Relaxed structures from a DFT study of CH3 adsorbed on hydroxylated monoclinic ZrO2(-111), with 4.5 bridging OH per nm²

They can include metastable forms and reference structures, such as a clean host or a free molecule. Learned potentials proposed many of the starting structures, and made any amorphous part.

A slab (CH15O78Zr36, net moment 1 μB), relaxed in r2SCAN+rVV10 with the first 45 atoms held:
130
Lattice="11.9703 0 0 -4.9808 11.1149 0 0 0 27" pbc="T T F"
H 0.136 2.003 5.001
H 6.455 5.707 5.001
H 0.808 9.414 5
H 7.439 2.711 5.131
H 1.79 6.416 5.131
H -3.862 10.115 5.135
O -0.314 2.757 5.399
O 6.005 6.461 5.4
O 0.357 10.167 5.4
O 7.946 3.331 5.665
O 2.297 7.037 5.664
O -3.355 10.739 5.665
O 10.665 0.424 6.316
O 5.014 4.129 6.315
O -0.636 7.834 6.316
O 4.149 0.677 6.63
O 8.146 0.699 6.563
Zr 9.684 2.355 6.648
O -1.501 4.382 6.631
O 2.496 4.404 6.561
Zr 4.033 6.059 6.648
O -3.155 8.109 6.562
O 4.819 8.087 6.63
Zr -1.617 9.764 6.647
Zr 3.741 2.632 7.046
Zr -1.91 6.337 7.046
Zr 4.411 10.042 7.046
Zr 6.226 0.108 7.101
Zr 0.575 3.813 7.1
Zr 6.894 7.518 7.101
O 1.75 2.014 7.175
O 8.07 5.719 7.178
O 2.42 9.424 7.178
Zr 0.501 0.4 7.405
Zr 6.821 4.106 7.405
Zr 1.17 7.811 7.405
O 5.89 2.14 7.743
O 0.24 5.845 7.743
O 6.559 9.55 7.743
O -0.659 2.231 8.026
O 5.661 5.936 8.027
O 0.011 9.641 8.027
O 8.57 3.07 8.241
O 2.919 6.775 8.241
O -2.731 10.48 8.24
O 3.799 3.011 8.989
O -1.857 6.726 8.973
O 4.453 10.389 9
O 6.693 0.174 9.334
O 1.029 3.886 9.305
O 7.338 7.612 9.312
O 0.247 0.321 9.543
O 6.563 4.008 9.543
O 0.922 7.733 9.543
Zr 5.569 2.022 9.844
Zr -0.093 5.736 9.837
Zr 6.22 9.44 9.848
O 4.257 0.465 10.026
O -1.401 4.17 10.04
O 4.92 7.865 10.113
Zr -0.282 2.334 10.166
Zr 6.052 6.028 10.167
Zr 0.392 9.736 10.182
Zr 8.619 3.548 10.252
Zr 2.963 7.229 10.299
Zr -2.678 10.978 10.254
O 9.728 1.719 10.395
O 4.089 5.425 10.425
O -1.567 9.159 10.401
Zr 8.426 0.148 10.608
Zr 2.769 3.874 10.575
Zr -2.884 7.587 10.56
O 1.791 1.893 10.897
O 8.133 5.58 10.85
O 2.463 9.231 10.956
O 7.299 1.988 11.124
O 1.629 5.693 11.074
O -4.005 9.422 11.108
O 4.557 2.891 11.436
O -1.099 6.682 11.391
O 5.238 10.344 11.447
O -0.247 2.749 12.187
O 6.086 6.37 12.193
O 0.439 10.187 12.21
O 8.965 3.646 12.397
O -2.312 11.078 12.394
O 3.257 7.244 12.599
O 8.083 0.033 12.703
O 2.53 3.806 12.702
O -3.223 7.462 12.657
Zr 1.5 1.796 13.03
Zr 7.837 5.463 13.005
Zr 2.173 9.157 13.094
O 0.284 0.209 13.33
Zr 7.761 2.064 13.342
Zr -1.122 6.957 13.337
Zr -3.503 9.522 13.317
Zr 4.615 3.199 13.37
O 6.577 3.854 13.354
Zr 1.967 5.714 13.447
Zr 5.262 10.695 13.39
O 0 5.132 13.48
O 0.899 7.556 13.532
Zr 5.122 7.425 13.732
O 5.797 1.462 13.766
O 9.827 1.515 13.793
Zr -1.381 3.547 13.768
O -1.491 8.928 13.795
Zr -0.69 10.955 13.789
O 6.54 8.973 13.86
O 3.314 1.77 14.116
O 3.985 9.183 14.136
O 4.196 5.217 14.232
O -2.367 5.489 14.155
O 0.425 2.706 14.745
O 6.839 6.344 14.697
O 1.016 10.022 14.792
O 8.664 3.131 15.037
O -2.603 10.564 15.046
H 0.966 3.386 15.179
H 7.351 6.827 15.348
H 1.937 0.21 15.44
H 8.22 3.897 15.417
H 0.791 9.284 15.369
O 1.844 5.428 15.451
C 4.468 4.818 15.588
H 5.533 4.586 15.684
H 3.842 3.958 15.869
H 1.019 5.622 15.899
H 4.221 5.624 16.279

A slab (CH15O78Zr36, net moment 1 μB), relaxed in r2SCAN+rVV10 with the first 45 atoms held:
130
Lattice="11.9703 0 0 -4.9808 11.1149 0 0 0 27" pbc="T T F"
H 0.136 2.003 5.001
H 6.455 5.707 5.001
H 0.808 9.414 5
H 7.439 2.711 5.131
H 1.79 6.416 5.131
H -3.862 10.115 5.135
O -0.314 2.757 5.399
O 6.005 6.461 5.4
O 0.357 10.167 5.4
O 7.946 3.331 5.665
O 2.297 7.037 5.664
O -3.355 10.739 5.665
O 10.665 0.424 6.316
O 5.014 4.129 6.315
O -0.636 7.834 6.316
O 4.149 0.677 6.63
O 8.146 0.699 6.563
Zr 9.684 2.355 6.648
O -1.501 4.382 6.631
O 2.496 4.404 6.561
Zr 4.033 6.059 6.648
O -3.155 8.109 6.562
O 4.819 8.087 6.63
Zr -1.617 9.764 6.647
Zr 3.741 2.632 7.046
Zr -1.91 6.337 7.046
Zr 4.411 10.042 7.046
Zr 6.226 0.108 7.101
Zr 0.575 3.813 7.1
Zr 6.894 7.518 7.101
O 1.75 2.014 7.175
O 8.07 5.719 7.178
O 2.42 9.424 7.178
Zr 0.501 0.4 7.405
Zr 6.821 4.106 7.405
Zr 1.17 7.811 7.405
O 5.89 2.14 7.743
O 0.24 5.845 7.743
O 6.559 9.55 7.743
O -0.659 2.231 8.026
O 5.661 5.936 8.027
O 0.011 9.641 8.027
O 8.57 3.07 8.241
O 2.919 6.775 8.241
O -2.731 10.48 8.24
O 3.8 3.012 8.991
O -1.856 6.729 8.972
O 4.454 10.392 8.999
O 6.693 0.174 9.335
O 1.031 3.886 9.305
O 7.338 7.613 9.31
O 0.247 0.322 9.543
O 6.563 4.009 9.543
O 0.921 7.733 9.544
Zr 5.569 2.023 9.843
Zr -0.093 5.736 9.837
Zr 6.22 9.44 9.847
O 4.258 0.464 10.024
O -1.401 4.17 10.032
O 4.918 7.866 10.106
Zr -0.282 2.335 10.167
Zr 8.62 3.551 10.25
Zr 6.052 6.03 10.168
Zr 0.392 9.736 10.184
Zr 2.964 7.229 10.298
Zr -2.677 10.979 10.255
O 9.728 1.72 10.399
O 4.092 5.423 10.43
O -1.566 9.159 10.403
Zr 8.426 0.148 10.606
Zr 2.77 3.873 10.577
Zr -2.884 7.587 10.558
O 8.132 5.582 10.846
O 1.791 1.895 10.896
O 2.464 9.232 10.954
O 7.299 1.991 11.123
O 1.632 5.691 11.071
O -4.005 9.424 11.105
O 4.556 2.88 11.442
O -1.112 6.666 11.391
O 5.235 10.341 11.445
O -0.243 2.757 12.187
O 6.092 6.387 12.191
O 0.434 10.19 12.217
O 8.975 3.654 12.393
O -2.312 11.083 12.392
O 3.274 7.244 12.599
O 8.084 0.041 12.701
O 2.531 3.807 12.707
O -3.225 7.468 12.656
Zr 1.504 1.798 13.028
Zr 7.842 5.471 13.002
Zr 2.172 9.149 13.091
O 0.282 0.215 13.32
Zr 7.768 2.075 13.329
O 6.579 3.861 13.325
Zr -1.121 6.965 13.336
Zr -3.506 9.526 13.31
Zr 4.622 3.2 13.375
Zr 1.97 5.722 13.439
O 0.893 7.558 13.441
Zr 5.26 10.7 13.386
O 0.003 5.137 13.496
Zr 5.125 7.431 13.735
O 5.817 1.48 13.829
O 9.827 1.52 13.8
Zr -1.377 3.556 13.769
O -1.491 8.938 13.777
Zr -0.691 10.943 13.8
O 6.536 8.982 13.862
O 3.325 1.759 14.111
O 3.977 9.196 14.149
O 4.207 5.212 14.227
O -2.367 5.492 14.154
O 0.428 2.704 14.747
O 6.84 6.343 14.697
O 1.034 10.001 14.786
O 8.653 3.136 15.035
O -2.614 10.562 15.041
H 0.957 3.386 15.191
H 1.924 0.207 15.437
H 8.209 3.904 15.41
O 1.87 5.511 15.445
H 7.354 6.822 15.35
H 1.549 10.558 15.377
C 4.472 4.816 15.584
H 5.529 4.546 15.679
H 3.818 3.983 15.876
H 1.078 5.764 15.924
H 4.261 5.639 16.268

A slab (CH15O78Zr36, net moment 1 μB), relaxed in r2SCAN+rVV10 with the first 45 atoms held:
130
Lattice="11.9703 0 0 -4.9808 11.1149 0 0 0 27" pbc="T T F"
H 0.136 2.003 5.001
H 6.455 5.707 5.001
H 0.808 9.414 5
H 7.439 2.711 5.131
H 1.79 6.416 5.131
H -3.862 10.115 5.135
O -0.314 2.757 5.399
O 6.005 6.461 5.4
O 0.357 10.167 5.4
O 7.946 3.331 5.665
O 2.297 7.037 5.664
O -3.355 10.739 5.665
O 10.665 0.424 6.316
O 5.014 4.129 6.315
O -0.636 7.834 6.316
O 4.149 0.677 6.63
O 8.146 0.699 6.563
Zr 9.684 2.355 6.648
O -1.501 4.382 6.631
O 2.496 4.404 6.561
Zr 4.033 6.059 6.648
O -3.155 8.109 6.562
O 4.819 8.087 6.63
Zr -1.617 9.764 6.647
Zr 3.741 2.632 7.046
Zr -1.91 6.337 7.046
Zr 4.411 10.042 7.046
Zr 6.226 0.108 7.101
Zr 0.575 3.813 7.1
Zr 6.894 7.518 7.101
O 1.75 2.014 7.175
O 8.07 5.719 7.178
O 2.42 9.424 7.178
Zr 0.501 0.4 7.405
Zr 6.821 4.106 7.405
Zr 1.17 7.811 7.405
O 5.89 2.14 7.743
O 0.24 5.845 7.743
O 6.559 9.55 7.743
O -0.659 2.231 8.026
O 5.661 5.936 8.027
O 0.011 9.641 8.027
O 8.57 3.07 8.241
O 2.919 6.775 8.241
O -2.731 10.48 8.24
O 3.798 3.015 8.987
O -1.854 6.719 8.991
O 4.467 10.421 8.989
O 6.686 0.195 9.317
O 1.033 3.903 9.318
O 7.358 7.606 9.322
O 0.241 0.313 9.545
O 6.562 4.02 9.546
O 0.911 7.726 9.546
Zr 5.562 2.03 9.844
Zr 6.233 9.439 9.845
Zr -0.094 5.739 9.851
O 4.245 0.465 10.006
O -1.406 4.168 10.012
O 4.917 7.873 10.01
Zr -0.284 2.341 10.167
Zr 6.038 6.046 10.171
Zr 0.386 9.75 10.168
Zr 8.618 3.555 10.262
Zr 2.97 7.261 10.26
Zr -2.681 10.968 10.259
O 9.741 1.724 10.418
O 4.093 5.431 10.42
O -1.558 9.138 10.42
Zr 8.425 0.158 10.585
Zr 2.773 3.865 10.582
Zr -2.868 7.566 10.597
O 1.774 1.878 10.878
O 8.096 5.579 10.888
O 2.448 9.284 10.883
O 7.301 1.992 11.112
O 1.653 5.701 11.111
O -3.996 9.404 11.116
O 4.538 2.879 11.44
O 5.211 10.289 11.442
O -1.111 6.583 11.455
O -0.228 2.831 12.194
O 6.091 6.541 12.197
O 0.453 10.259 12.19
O 8.992 3.654 12.394
O 3.346 7.367 12.394
O -2.31 11.088 12.39
O 8.097 0.047 12.691
O 2.445 3.754 12.685
O -3.211 7.455 12.705
Zr 1.524 1.784 13.019
Zr 7.846 5.482 13.024
Zr 2.196 9.189 13.018
O 0.269 0.178 13.261
Zr 7.765 2.083 13.327
O 6.587 3.881 13.258
Zr 2.111 5.789 13.321
O 0.938 7.59 13.252
Zr -3.536 9.499 13.319
Zr 4.599 3.263 13.377
Zr -1.052 6.97 13.415
Zr 5.27 10.668 13.38
O -1.461 8.95 13.74
O 9.839 1.512 13.797
Zr -1.351 3.536 13.784
O 4.186 5.221 13.796
Zr 4.968 7.244 13.787
Zr -0.683 10.963 13.772
O 5.841 1.492 13.867
O 0.199 5.183 13.857
O 6.512 8.902 13.872
O 3.32 1.768 14.118
O -2.329 5.452 14.114
O 3.99 9.171 14.118
O 0.392 2.562 14.765
O 6.71 6.267 14.767
O 1.052 9.97 14.769
O 8.645 3.131 15.033
O 2.991 6.84 15.033
O -2.637 10.536 15.033
H 0.907 3.197 15.274
H 7.217 6.912 15.271
H 1.561 10.607 15.281
H 1.891 0.17 15.438
H 8.19 3.884 15.427
H 2.544 7.598 15.427
H 0.021 8.163 15.947
C -0.627 7.339 16.216
H -0.216 6.356 16.396
H -1.643 7.553 16.519
